Relaxed surfaces of Bi2PTe3Br3 (P31m)

Miller indices refer to the conventional cell with roughly a = 7.2 Å, c = 6.6 Å. A slab's termination, or an adsorbate's site, needn't be the most stable one. Unless it was free, the lattice is the bulk crystal's, which may come from another functional.

A (0001) slab (4 Bi, 6 Br, 2 P and 6 Te atoms), relaxed in r2SCAN+rVV10 with the first 7 atoms held:
18
Lattice="7.1562 0 0 -3.5781 6.1974 0 0 0 24.7885" pbc="T T F"
P 0 0 9.575
Te 2.207 0 10.866
Te -1.103 1.911 10.866
Te 2.475 4.286 10.866
Br 4.739 0 13.923
Br 1.209 2.094 13.923
Br -2.369 4.104 13.923
Br 4.746 0 7.268
Br 1.205 2.087 7.268
Br -2.373 4.11 7.268
Bi 3.578 2.066 8.964
Bi 0 4.132 8.964
Bi 3.578 2.066 15.633
Bi 0 4.132 15.633
P 0 0 16.251
Te 2.204 0 17.527
Te -1.102 1.908 17.527
Te 2.476 4.289 17.527

A (10-10) slab (6 Bi, 9 Br, 3 P and 9 Te atoms), relaxed in r2SCAN+rVV10:
27
Lattice="7.1562 0 0 0 6.6929 0 0 0 31.0423" pbc="T T F"
Br 4.87 4.957 7.208
Bi 7.055 0.004 7.337
Te 2.47 1.779 7.405
Br 1.068 4.996 9.066
P 3.534 0.556 9.246
Te 5.778 1.827 9.298
Te 2.515 1.832 11.266
Bi 0.006 0.044 11.422
Br 4.833 4.871 11.431
Br 1.219 4.901 13.403
Bi 3.588 6.641 13.445
Te 6.065 1.835 13.625
P 0.03 0.519 15.521
Te 2.231 1.815 15.521
Br 4.763 4.852 15.521
Te 6.065 1.835 17.417
Br 1.219 4.901 17.639
Bi 3.588 6.641 17.597
Bi 0.006 0.044 19.62
Br 4.833 4.871 19.612
Te 2.515 1.832 19.776
Te 5.778 1.827 21.744
P 3.534 0.556 21.796
Br 1.068 4.996 21.976
Te 2.47 1.779 23.637
Bi 7.055 0.004 23.706
Br 4.87 4.957 23.834

A (10-12) slab (8 Bi, 12 Br, 4 P and 12 Te atoms), relaxed in r2SCAN+rVV10 with the first 15 atoms held:
36
Lattice="7.1562 0 0 0 14.0864 0 0 0 28.4426" pbc="T T F"
Bi 0 9.99 11.718
Br 4.739 5.514 12.124
Te 5.785 12.695 12.379
Bi 3.578 8.172 12.699
Br 1.209 3.672 13.119
Te 2.475 11.013 13.287
Br 4.787 1.903 14.074
P 0 6.628 14.188
Te 6.053 8.923 14.415
Bi 3.578 4.537 14.662
Br 1.16 0.061 15.069
Te 2.207 7.242 15.323
Bi 0 2.719 15.644
Br 4.787 12.305 16.064
Te 6.053 5.56 16.232
Br 1.261 0.538 7.31
Br 4.584 13.269 8.181
Bi 3.789 1.559 9.117
Br 1.149 10.906 9.257
Bi 0.099 13.756 9.674
Br 4.759 9.124 10.236
Te 6.231 2.369 10.311
Br 1.219 7.307 11.242
P 3.607 12.075 11.263
Te 2.464 0.272 11.524
P 3.523 1.12 17.12
Te 2.5 3.439 17.381
Bi 7.107 13.188 17.535
Br 0.632 9.81 17.754
Te 5.765 1.667 18.248
Br 4.426 8.468 18.304
Bi 3.555 11.042 18.603
Te 2.457 0.016 19.136
P 0.066 9.827 20.008
Te 5.893 11.992 20.171
Te 2.123 10.575 21.166

A (2-1-12) slab (10 Bi, 15 Br, 5 P and 15 Te atoms), relaxed in r2SCAN+rVV10 with the first 9 atoms held:
45
Lattice="9.7982 0 0 0 12.3948 0 0 0 25.3453" pbc="T T F"
Br 4.467 0 12.118
Br 4.431 4.104 12.151
Br 4.431 8.291 12.151
Bi 6.522 2.066 12.617
Bi 6.522 10.329 12.617
Te 8.799 0 13.044
P 6.916 6.197 13.038
Te 8.604 4.286 13.227
Te 8.604 8.109 13.227
Br 9.562 4.148 7.332
Br 9.562 8.247 7.332
Br 9.744 0 7.562
Bi 2.208 2.057 7.891
Bi 2.208 10.338 7.891
Te 4.244 0 8.035
P 2.512 6.197 8.272
Te 4.122 4.294 8.489
Te 4.122 8.101 8.489
Br 6.955 2.016 9.839
Br 6.955 10.379 9.839
Br 7.011 6.197 9.865
Bi 9.115 4.147 10.031
Bi 9.115 8.248 10.031
P 9.499 0 10.511
Te 1.488 6.197 10.652
Te 1.378 1.922 10.791
Te 1.378 10.473 10.791
Br 1.622 2.065 14.785
Br 1.622 10.33 14.785
Bi 4.084 4.07 15.014
Bi 4.084 8.325 15.014
Br 1.52 6.197 15.193
Te 6.177 6.197 15.525
P 4.27 0 15.598
Te 5.98 1.902 15.789
Te 5.98 10.493 15.789
Br 8.854 0 17.262
Br 8.849 4.037 17.268
Br 8.849 8.358 17.268
Bi 1.073 2.175 17.413
Bi 1.073 10.22 17.413
P 1.619 6.197 17.551
Te 3.421 0 17.97
Te 3.222 4.316 18.031
Te 3.222 8.079 18.031
